Relaxed surfaces of NbSi (Pnma)

Miller indices refer to the conventional cell with roughly a = 6.6 Å, b = 3.7 Å, c = 5.0 Å. A slab's termination, or an adsorbate's site, needn't be the most stable one. Unless it was free, the lattice is the bulk crystal's, which may come from another functional.

A (001) slab (12 Nb and 12 Si atoms), relaxed in r2SCAN:
24
Lattice="3.757 0 0 0 6.5129 0 0 0 28.5624" pbc="T T F"
Si 2.818 3.427 7.387
Nb 0.939 5.151 7.58
Si 2.818 0.343 8.268
Nb 0.939 2.132 8.661
Nb 2.818 4.397 9.916
Si 0.939 6.242 9.908
Nb 2.818 1.155 11.098
Si 0.939 2.971 11.089
Nb 0.939 5.366 12.409
Si 2.818 3.542 12.479
Si 2.818 0.287 13.58
Nb 0.939 2.093 13.624
Nb 2.818 4.42 14.939
Si 0.939 6.226 14.982
Si 0.939 2.971 16.083
Nb 2.818 1.147 16.154
Si 2.818 3.542 17.473
Nb 0.939 5.358 17.465
Nb 0.939 2.116 18.646
Si 2.818 0.271 18.654
Nb 2.818 4.381 19.902
Si 0.939 6.17 20.294
Nb 2.818 1.362 20.983
Si 0.939 3.086 21.175

A (103) slab (28 Nb and 28 Si atoms), relaxed in r2SCAN:
56
Lattice="3.757 0 0 0 20.1742 0 0 0 25.9288" pbc="T T F"
Nb 0.939 19.05 7.68
Si 2.818 0.727 7.889
Si 2.818 17.338 7.882
Nb 0.939 2.462 7.994
Si 0.939 6.746 7.96
Si 0.939 10.238 8.091
Nb 2.818 5.027 8.52
Nb 2.818 8.374 8.809
Nb 0.939 12.829 9.154
Si 2.818 11.067 9.315
Si 2.818 14.625 9.458
Nb 0.939 16.421 9.456
Si 0.939 0.507 9.668
Si 0.939 3.976 9.975
Nb 2.818 18.877 10.108
Nb 2.818 2.206 10.429
Nb 0.939 6.599 10.624
Nb 0.939 10.074 10.951
Si 2.818 4.838 11.166
Si 0.939 14.387 11.233
Si 2.818 8.298 11.38
Nb 2.818 12.56 11.6
Si 0.939 17.808 11.624
Nb 2.818 16.057 12.057
Nb 0.939 0.267 12.32
Nb 0.939 3.71 12.638
Si 2.818 18.706 12.799
Si 0.939 8.109 12.873
Si 2.818 1.951 13.056
Si 0.939 11.528 13.129
Nb 2.818 6.35 13.291
Nb 2.818 9.793 13.609
Nb 0.939 14.178 13.872
Si 2.818 12.427 14.304
Nb 0.939 17.674 14.328
Si 0.939 1.762 14.549
Si 2.818 15.847 14.696
Si 0.939 5.222 14.763
Nb 2.818 20.16 14.978
Nb 2.818 3.461 15.305
Nb 0.939 7.854 15.5
Nb 0.939 11.357 15.821
Si 2.818 6.084 15.953
Si 2.818 9.553 16.261
Nb 2.818 13.813 16.473
Si 0.939 15.609 16.47
Si 0.939 19.167 16.614
Nb 2.818 17.405 16.775
Nb 0.939 1.686 17.12
Nb 0.939 5.033 17.408
Si 2.818 19.996 17.838
Nb 2.818 7.598 17.935
Si 2.818 3.314 17.969
Si 0.939 9.333 18.04
Si 0.939 12.896 18.047
Nb 2.818 11.184 18.249

A (203) slab (28 Nb and 28 Si atoms), relaxed in r2SCAN:
56
Lattice="3.757 0 0 0 21.9704 0 0 0 25.1889" pbc="T T F"
Si 0.939 1.423 7.417
Nb 2.818 3.1 7.974
Si 2.818 5.702 7.98
Si 0.939 12.642 8.203
Nb 0.939 18.971 8.223
Nb 2.818 21.675 8.214
Si 2.818 17.239 8.447
Nb 0.939 15.376 8.636
Si 0.939 9.24 8.868
Si 2.818 13.722 9.212
Nb 2.818 10.988 9.315
Nb 0.939 4.937 9.654
Nb 2.818 7.633 9.675
Si 0.939 20.889 9.808
Nb 0.939 1.608 10.046
Si 0.939 17.383 10.254
Si 2.818 3.381 10.493
Nb 2.818 19.227 10.623
Si 2.818 21.952 10.83
Nb 0.939 13.113 11.036
Nb 2.818 15.674 11.089
Si 0.939 6.908 11.355
Nb 0.939 9.643 11.527
Si 2.818 11.461 11.845
Si 0.939 3.534 11.955
Nb 2.818 5.347 12.335
Si 2.818 8.044 12.352
Nb 0.939 21.212 12.481
Nb 2.818 1.858 12.707
Si 0.939 15.025 12.837
Nb 0.939 17.722 12.854
Si 2.818 19.535 13.233
Si 0.939 11.608 13.344
Nb 2.818 13.426 13.662
Si 2.818 16.161 13.834
Nb 0.939 7.395 14.1
Nb 2.818 9.956 14.153
Si 0.939 1.117 14.359
Nb 0.939 3.842 14.566
Si 0.939 19.689 14.696
Si 2.818 5.686 14.935
Nb 2.818 21.461 15.143
Si 2.818 2.18 15.381
Nb 0.939 15.436 15.514
Nb 2.818 18.132 15.535
Nb 0.939 12.082 15.874
Si 0.939 9.347 15.977
Si 2.818 13.829 16.321
Nb 2.818 7.693 16.553
Si 0.939 5.83 16.742
Nb 0.939 1.394 16.974
Nb 2.818 4.099 16.966
Si 2.818 10.427 16.986
Si 0.939 17.368 17.209
Nb 0.939 19.97 17.215
Si 2.818 21.646 17.772
